Relaxed crystal structures

Rh4Ge3Sb (Pm), relaxed in r2SCAN:
{"group": "Pm", "cell": {"a": 5.671, "b": 3.524, "c": 6.433, "beta": 90.13}, "sites": [["Rh", "1a", 0, 0, 0], ["Rh", "1a", 0.4876, 0, 0.891], ["Rh", "1b", -0.0043, 0.5, 0.421], ["Rh", "1b", 0.4903, 0.5, 0.5028], ["Ge", "1a", 0.2875, 0, 0.2891], ["Ge", "1a", 0.8011, 0, 0.6318], ["Ge", "1b", 0.1829, 0.5, 0.7778], ["Sb", "1b", 0.68, 0.5, 0.1292]]}

BaRhSb2 (Cmcm), relaxed in r2SCAN:
{"group": "Cmcm", "cell": {"a": 4.874, "b": 18.584, "c": 4.847}, "sites": [["Ba", "4c", 0, 0.1061, 0.25], ["Rh", "4c", 0, 0.3104, 0.25], ["Sb", "4c", 0, 0.4511, 0.25], ["Sb", "4c", 0, 0.7497, 0.25]]}

BaRhSb2 (Cmcm), relaxed in PBEsol:
{"group": "Cmcm", "cell": {"a": 4.791, "b": 18.391, "c": 4.805}, "sites": [["Ba", "4c", 0, 0.1072, 0.25], ["Rh", "4c", 0, 0.3121, 0.25], ["Sb", "4c", 0, 0.4526, 0.25], ["Sb", "4c", 0, 0.7495, 0.25]]}

Mg2Rh3Sb (P-3m1), relaxed in r2SCAN:
{"group": "P-3m1", "cell": {"a": 4.424, "c": 5.396}, "sites": [["Mg", "2d", "1/3", "2/3", 0.1518], ["Rh", "1a", 0, 0, 0], ["Rh", "2d", "1/3", "2/3", 0.6573], ["Sb", "1b", 0, 0, 0.5]]}

Mg3Rh3Sb (R-3m), relaxed in r2SCAN:
{"group": "R-3m", "cell": {"a": 8.739, "c": 5.412}, "sites": [["Mg", "9d", 0.5, 0, 0.5], ["Rh", "9e", 0.5, 0, 0], ["Sb", "3b", 0, 0, 0.5]]}

SrRhSb (P21/c), relaxed in r2SCAN:
{"group": "P2_1/c", "cell": {"a": 6.622, "b": 6.717, "c": 8.284, "beta": 121.77}, "sites": [["Sr", "4e", 0.2076, 0.1395, 0.4084], ["Rh", "4e", 0.3763, 0.5981, 0.3199], ["Sb", "4e", 0.2629, 0.6346, 0.5701]]}

SrRhSb (Pnma), relaxed in r2SCAN:
{"group": "Pnma", "cell": {"a": 7.779, "b": 4.732, "c": 7.747}, "sites": [["Sr", "4c", -0.0122, 0.25, 0.6875], ["Rh", "4c", 0.145, 0.25, 0.0704], ["Sb", "4c", 0.3039, 0.25, 0.3968]]}
